Relaxed structures from a DFT study of self-trapped holes (a peroxide at charge +2) in amorphous In-Zn oxide (In:Zn = 2:1)

They can include metastable forms and reference structures, such as a clean host or a free molecule. Learned potentials proposed many of the starting structures, and made any amorphous part.

A periodic cell (In48O96Zn24, charge +2), relaxed in r2SCAN:
168
Lattice="13.0123 0 0 0 13.0123 0 0 0 13.0123" pbc="T T T"
O 8.888 8.674 -0.001
O 3.706 1.372 0.618
Zn 5.676 5.53 0.595
O 10.836 6.561 0.648
In 2.876 12.346 0.641
In 9.179 2.917 0.87
O 2.728 7.914 0.91
In 4.2 9.375 0.862
O 0.934 5.559 1.044
O 7.757 11.071 0.983
O 7.247 6.512 1.139
Zn 9.699 10.878 1.158
Zn 1.213 9.254 1.399
O 0.187 12.119 1.408
O 0.864 2.293 1.525
Zn 7.25 12.952 1.461
In 12.107 0.99 1.565
O 3.988 5.551 1.624
In 7.439 8.869 1.636
O 11.133 2.898 1.658
O 2.735 10.553 1.815
O 8.27 1.417 2.133
O 10.405 12.615 2.133
In 12.914 4.106 2.192
O 10.838 9.746 2.282
O 5.624 2.921 2.391
In 11.195 7.492 2.418
O 5.595 12.538 2.421
O 8.625 4.056 2.556
In 2.254 6.699 2.62
O 0.383 7.899 2.565
O 5.42 9.074 2.582
O 2.672 0.126 2.728
In 4.491 1.216 2.684
O 8.93 7.817 2.858
In 12.033 11.417 2.975
In 7.969 5.96 3.101
Zn 7.31 2.719 3.321
In 4.449 4.366 3.343
O 11.474 5.371 3.317
Zn 5.88 10.926 3.318
Zn 10.41 3.741 3.45
Zn 9.414 0.547 3.586
O 12.534 0.578 3.733
O 7.678 10.199 3.665
In 1.475 1.506 3.843
In 2.648 11.393 3.842
O 0.397 3.29 4.044
O 6.105 5.552 3.971
O 0.767 10.522 3.964
O 2.674 5.247 4.059
In 9.698 9.473 4.109
O 3.594 2.415 4.242
Zn 4.532 8.673 4.29
O 2.691 7.935 4.359
O 11.252 8.049 4.493
O 10.091 2.225 4.634
In 0.476 8.359 4.622
O 4.374 10.638 4.721
O 11.176 11.025 4.847
O 8.842 5.632 5.029
O 8.542 12.639 5.141
O 7.075 2.593 5.233
Zn 0.988 4.611 5.204
Zn 11.826 1.552 5.36
O 1.761 12.953 5.388
In 10.988 6.213 5.503
Zn 7.469 10.856 5.463
O 0.146 6.455 5.636
In 3.354 6.361 5.839
O 5.173 7.566 5.846
In 0.083 11.523 5.779
O 5.437 0.195 5.878
In 4.866 2.327 5.966
In 8.948 3.642 6.011
In 6.561 5.864 5.992
O 9.047 9.829 6.062
O 4.731 4.578 6.341
O 10.895 4.351 6.429
O 0.531 9.419 6.384
In 7.404 0.796 6.54
Zn 4.828 11.527 6.507
In 10.003 11.761 6.508
O 0.155 2.297 6.649
O 2.007 4.99 6.757
O 11.724 12.961 6.766
O 6.58 10.536 7.153
In 1.496 0.798 7.376
O 7.657 4.789 7.356
Zn 0.908 6.514 7.486
O 10.825 7.407 7.459
Zn 12.085 8.925 7.54
O 3.216 2.041 7.569
O 8.679 2.265 7.604
O 7.444 7.512 7.575
O 2.699 7.563 7.552
In 5.588 8.695 7.613
Zn 3.285 4.018 7.75
In 9.205 8.69 7.733
O 1.054 11.6 7.693
O 5.939 1.957 7.796
O 4.054 10.267 7.792
In 12.083 3.544 7.868
In 2.039 9.642 7.859
O 8.576 12.576 7.941
O 11 10.448 7.969
Zn 7.088 3.279 8.428
O 0.041 5.18 8.718
Zn 9.626 1.256 8.839
O 0.29 8.032 8.831
In 12.19 11.978 8.777
In 4.493 1.089 9.043
In 7.878 6.062 9.088
In 7.445 11.206 9.107
O 0.425 0.735 9.232
O 5.179 7.495 9.272
O 3.128 12.567 9.355
O 3.176 4.939 9.461
O 9.836 5.588 9.534
In 11.604 6.662 9.476
O 8.7 9.517 9.538
O 11.004 2.866 9.551
In 3.17 7.149 9.593
O 5.852 12.573 9.598
O 10.741 0.121 9.876
O 6.634 4.477 9.878
O 2.594 9.316 9.959
In 4.14 10.885 10.025
O 6.001 9.999 10.382
Zn 1.578 12.621 10.39
In 1.169 4.713 10.525
O 0.168 11.125 10.461
In 12.203 1.594 10.699
O 4.887 2.182 10.75
Zn 10.476 4.297 10.823
O 11.489 8.245 10.849
In 0.574 8.909 10.807
Zn 6.809 0.663 10.883
O 8.245 2.043 10.883
In 4.679 4.299 10.881
O 7.818 6.923 11.018
O 1.698 6.787 11.119
In 6.054 7.955 11.147
O 8.053 11.898 11.072
O 0.698 2.829 11.248
O 12.174 5.299 11.204
In 9.801 9.325 11.286
Zn 7.549 3.901 11.468
In 9.814 12.735 11.715
O 4.731 6.354 11.846
O 9.131 1.704 12.031
O 2.828 4.134 12.067
O 1.561 0.11 12.24
In 6.417 11.148 12.298
O 9.185 4.437 12.355
O 10.628 10.948 12.379
O 4.185 11.098 12.395
O 11.67 0.572 12.467
In 12.734 11.56 12.497
O 6.004 3.844 12.636
O 6.36 0.328 12.738
O 0.511 9.633 12.729
Zn 5.317 2.004 12.764
In 1.997 2.279 12.771
In 2.827 6.084 12.847
In 8.918 6.567 12.807
Zn 12.458 6.08 12.874
O 6.034 9.048 12.95

A periodic cell (In48O96Zn24, charge +2), relaxed in HSE06:
168
Lattice="13.0123 0 0 0 13.0123 0 0 0 13.0123" pbc="T T T"
O 3.697 1.373 0.605
Zn 5.671 5.499 0.597
In 2.922 12.346 0.616
O 10.817 6.595 0.652
In 9.181 2.913 0.877
O 2.74 7.911 0.925
In 4.207 9.369 0.876
O 7.739 11.056 0.993
O 0.925 5.567 1.063
O 7.247 6.491 1.147
Zn 9.694 10.915 1.173
Zn 1.22 9.252 1.38
O 0.136 12.111 1.41
Zn 7.221 12.967 1.441
O 0.839 2.296 1.479
In 12.101 0.988 1.551
O 3.98 5.552 1.637
In 7.438 8.859 1.624
O 11.128 2.89 1.652
O 2.742 10.568 1.796
O 8.256 1.422 2.131
O 10.399 12.63 2.143
In 12.915 4.091 2.184
O 10.813 9.757 2.303
O 5.605 2.942 2.417
In 11.192 7.496 2.425
O 5.583 12.567 2.434
O 8.615 4.065 2.536
In 2.244 6.699 2.622
O 0.383 7.914 2.572
O 5.429 9.083 2.582
O 2.671 0.134 2.716
In 4.478 1.24 2.661
O 8.904 7.824 2.863
In 12.013 11.43 2.989
In 7.969 5.961 3.11
Zn 7.302 2.732 3.32
O 11.505 5.369 3.295
Zn 5.89 10.94 3.306
Zn 10.393 3.773 3.436
In 4.444 4.377 3.358
Zn 9.405 0.573 3.591
O 12.529 0.599 3.713
O 7.676 10.213 3.697
In 1.47 1.49 3.829
In 2.641 11.4 3.812
O 0.451 3.289 4.016
O 6.117 5.544 3.984
O 0.769 10.54 3.97
O 2.689 5.269 4.065
In 9.686 9.469 4.114
O 3.605 2.4 4.247
Zn 4.525 8.682 4.296
O 2.686 7.931 4.358
O 11.239 8.04 4.484
O 10.094 2.256 4.636
In 0.47 8.367 4.62
O 4.354 10.648 4.703
O 11.191 11.02 4.856
O 8.902 5.593 4.989
O 7.078 2.591 5.24
Zn 0.994 4.621 5.19
O 8.568 12.653 5.167
Zn 11.826 1.558 5.351
O 1.736 12.974 5.381
In 10.988 6.214 5.506
Zn 7.501 10.871 5.493
O 0.137 6.465 5.631
In 3.328 6.373 5.847
In 0.094 11.516 5.785
O 5.468 0.176 5.906
O 5.16 7.548 5.869
In 4.86 2.288 5.961
In 8.955 3.645 6.01
In 6.492 5.815 6.002
O 9.076 9.826 6.076
O 4.707 4.561 6.334
O 0.539 9.414 6.383
In 7.414 0.804 6.548
O 10.885 4.374 6.457
Zn 4.843 11.499 6.499
In 10.028 11.762 6.513
O 0.125 2.323 6.666
O 2 4.995 6.755
O 11.748 12.96 6.755
O 6.596 10.506 7.173
In 1.466 0.828 7.348
O 7.656 4.811 7.334
Zn 0.891 6.51 7.487
O 10.814 7.42 7.466
Zn 12.083 8.929 7.54
O 3.211 2.013 7.571
O 8.672 2.275 7.604
O 7.44 7.512 7.632
O 2.676 7.563 7.556
In 5.597 8.679 7.625
Zn 3.265 4.001 7.749
In 9.191 8.682 7.739
O 1.081 11.603 7.681
O 5.919 1.963 7.786
In 2.05 9.647 7.848
O 4.063 10.241 7.79
In 12.072 3.575 7.882
O 8.591 12.574 7.935
O 11.037 10.477 7.96
Zn 7.064 3.295 8.395
O 0.037 5.188 8.739
Zn 9.645 1.254 8.812
O 0.274 8.031 8.843
In 12.22 11.981 8.769
In 4.504 1.068 9.045
In 7.894 6.043 9.098
In 7.47 11.202 9.106
O 0.452 0.721 9.221
O 5.136 7.543 9.303
O 3.187 12.53 9.424
O 3.168 4.947 9.46
O 9.848 5.605 9.549
In 11.609 6.674 9.491
O 8.747 9.54 9.538
O 11.025 2.869 9.56
In 3.144 7.15 9.587
O 5.905 12.587 9.566
O 10.768 0.131 9.856
O 6.635 4.471 9.867
O 2.577 9.321 9.942
In 4.158 10.836 10.026
O 6.021 10.002 10.401
Zn 1.598 12.608 10.388
In 1.173 4.723 10.541
O 0.162 11.133 10.465
In 12.233 1.59 10.675
O 4.79 2.211 10.72
Zn 10.489 4.307 10.833
In 0.567 8.929 10.794
Zn 6.874 0.599 10.878
O 8.255 2.023 10.939
In 4.662 4.312 10.879
O 11.491 8.258 10.851
O 7.795 6.892 11.024
O 1.713 6.789 11.126
O 8.083 11.884 11.08
O 0.728 2.818 11.207
O 12.187 5.306 11.222
In 6.05 7.936 11.159
In 9.814 9.333 11.302
Zn 7.534 3.886 11.468
In 9.849 12.741 11.683
O 4.729 6.341 11.857
O 9.083 1.664 12.079
O 2.806 4.148 12.076
O 1.576 0.089 12.25
In 6.431 11.12 12.3
O 11.69 0.576 12.438
O 9.176 4.425 12.358
O 10.624 10.962 12.387
O 4.205 11.071 12.412
In 12.741 11.56 12.499
O 5.979 3.822 12.613
O 6.33 0.292 12.71
Zn 5.282 1.968 12.674
O 0.514 9.636 12.713
In 1.99 2.275 12.754
In 8.899 6.557 12.812
In 2.831 6.086 12.856
Zn 12.444 6.098 12.892
O 8.86 8.658 12.982
O 6.023 9.026 12.952

A periodic cell (In48O96Zn24, charge +1, net moment 1 μB), relaxed in HSE06:
168
Lattice="13.0123 0 0 0 13.0123 0 0 0 13.0123" pbc="T T T"
O 3.697 1.375 0.614
Zn 5.704 5.409 0.583
In 2.925 12.353 0.622
O 10.808 6.581 0.652
In 9.192 2.875 0.892
O 2.743 7.922 0.93
In 4.211 9.379 0.879
O 7.728 11.057 0.993
O 0.932 5.586 1.08
O 7.257 6.452 1.136
Zn 9.686 10.95 1.18
Zn 1.219 9.27 1.377
O 0.144 12.112 1.411
Zn 7.2 12.999 1.385
O 0.858 2.315 1.464
In 12.129 1.003 1.56
O 4.006 5.556 1.638
In 7.449 8.85 1.602
O 11.148 2.9 1.674
O 2.743 10.576 1.805
O 8.223 1.393 2.201
In 12.93 4.095 2.187
O 10.414 12.644 2.151
O 10.804 9.769 2.299
O 5.604 2.972 2.418
In 11.179 7.508 2.414
O 5.564 12.574 2.4
O 8.625 4.053 2.539
In 2.243 6.712 2.623
O 0.378 7.933 2.568
O 5.442 9.092 2.577
O 2.675 0.148 2.728
In 4.484 1.263 2.658
O 8.897 7.825 2.864
In 12.014 11.439 2.993
In 7.972 5.952 3.108
Zn 7.293 2.732 3.329
O 11.508 5.377 3.302
Zn 5.913 10.958 3.283
Zn 10.407 3.768 3.434
In 4.455 4.397 3.377
Zn 9.394 0.562 3.604
O 12.553 0.604 3.724
O 7.679 10.219 3.708
In 2.648 11.413 3.819
In 1.491 1.499 3.863
O 0.473 3.3 4.017
O 6.133 5.549 4.012
O 0.771 10.555 3.979
O 2.693 5.286 4.067
In 9.685 9.481 4.117
O 3.623 2.408 4.264
Zn 4.535 8.693 4.292
O 2.686 7.949 4.351
O 11.238 8.046 4.474
O 10.105 2.254 4.631
In 0.469 8.382 4.617
O 4.368 10.66 4.693
O 11.182 11.025 4.859
O 8.897 5.603 5.002
O 7.056 2.594 5.242
Zn 1 4.632 5.196
O 8.573 12.633 5.177
Zn 11.822 1.55 5.37
O 1.755 12.973 5.399
In 10.999 6.216 5.491
Zn 7.503 10.86 5.507
O 0.147 6.478 5.623
In 3.333 6.385 5.849
In 0.087 11.529 5.793
O 5.478 0.176 5.919
O 5.156 7.553 5.861
In 4.893 2.305 5.984
In 8.966 3.649 6
In 6.515 5.804 6.041
O 9.082 9.81 6.088
O 4.708 4.581 6.342
O 10.907 4.379 6.442
O 0.524 9.423 6.385
In 7.431 0.8 6.548
Zn 4.848 11.499 6.496
In 10.021 11.763 6.54
O 0.14 2.321 6.676
O 11.747 12.963 6.747
O 2.005 5.008 6.76
O 6.589 10.476 7.174
In 1.497 0.829 7.367
O 7.665 4.748 7.367
O 8.752 2.227 7.508
Zn 0.883 6.52 7.485
O 10.819 7.426 7.455
O 2.665 7.583 7.547
O 3.237 2.026 7.567
O 7.408 7.452 7.611
In 5.574 8.665 7.625
Zn 12.066 8.951 7.553
In 9.155 8.627 7.725
O 1.065 11.612 7.688
O 5.955 1.957 7.814
Zn 3.269 4.011 7.758
In 2.037 9.669 7.85
O 4.056 10.243 7.778
In 12.073 3.576 7.884
O 8.566 12.55 7.947
O 11.043 10.503 7.98
Zn 7.198 3.192 8.504
O 0.032 5.203 8.739
O 0.27 8.043 8.846
In 12.201 12.018 8.786
Zn 9.54 1.298 8.944
In 4.533 1.067 9.059
In 7.875 5.996 9.118
In 7.463 11.179 9.107
O 0.457 0.735 9.225
O 5.118 7.528 9.299
O 3.168 12.543 9.369
O 3.158 4.974 9.46
O 9.854 5.619 9.544
In 11.604 6.698 9.5
O 8.732 9.509 9.511
O 11.04 2.899 9.574
In 3.12 7.172 9.578
O 5.868 12.531 9.622
O 10.761 0.155 9.901
O 6.625 4.456 9.894
O 2.569 9.345 9.936
In 4.168 10.867 10.01
O 8.101 2.01 10.285
O 6.008 9.967 10.393
Zn 1.61 12.619 10.389
In 1.179 4.746 10.544
O 0.164 11.155 10.469
In 12.241 1.607 10.676
O 4.567 2.23 10.733
Zn 10.498 4.327 10.839
O 11.47 8.308 10.835
In 0.554 8.956 10.795
Zn 6.995 0.558 10.879
In 4.677 4.323 10.868
O 7.808 6.925 10.997
O 1.72 6.817 11.139
O 8.119 11.812 11.085
O 0.732 2.842 11.203
O 12.195 5.344 11.226
In 6.043 7.919 11.155
In 9.787 9.389 11.297
Zn 7.59 3.625 11.422
In 9.82 12.841 11.75
O 4.758 6.321 11.874
O 2.8 4.181 12.083
O 1.591 0.1 12.246
O 9.17 4.388 12.326
In 6.427 11.096 12.278
O 8.833 1.538 12.36
O 10.603 11.016 12.393
O 4.186 11.054 12.408
O 11.72 0.614 12.453
In 12.72 11.582 12.496
Zn 5.247 1.914 12.591
O 6.012 3.742 12.571
O 6.27 0.234 12.651
In 2.013 2.29 12.731
O 0.494 9.651 12.717
In 8.892 6.522 12.776
In 2.858 6.102 12.863
Zn 12.453 6.109 12.909
O 6.023 9.015 12.949
O 8.864 8.637 12.97
